Relaxed structures from a DFT study of a free-standing 0.25 nm thick (110) film of Cu (Fm-3m); 2 atomic layers

They can include metastable forms, forms that only their symmetry keeps from distorting, and reference structures, such as a clean host or a free molecule. Many lattices were held, and may come from another functional.

A film (2 Cu atoms), relaxed in PBEsol:
2
Lattice="2.5284 0 0 0 3.5756 0 0 0 16.3" pbc="T T F"
Cu 1.264 1.788 7.734
Cu 0 0 8.566

A film (2 Cu atoms), relaxed in r2SCAN:
2
Lattice="2.5284 0 0 0 3.5756 0 0 0 16.3" pbc="T T F"
Cu 1.264 1.788 7.731
Cu 0 0 8.569
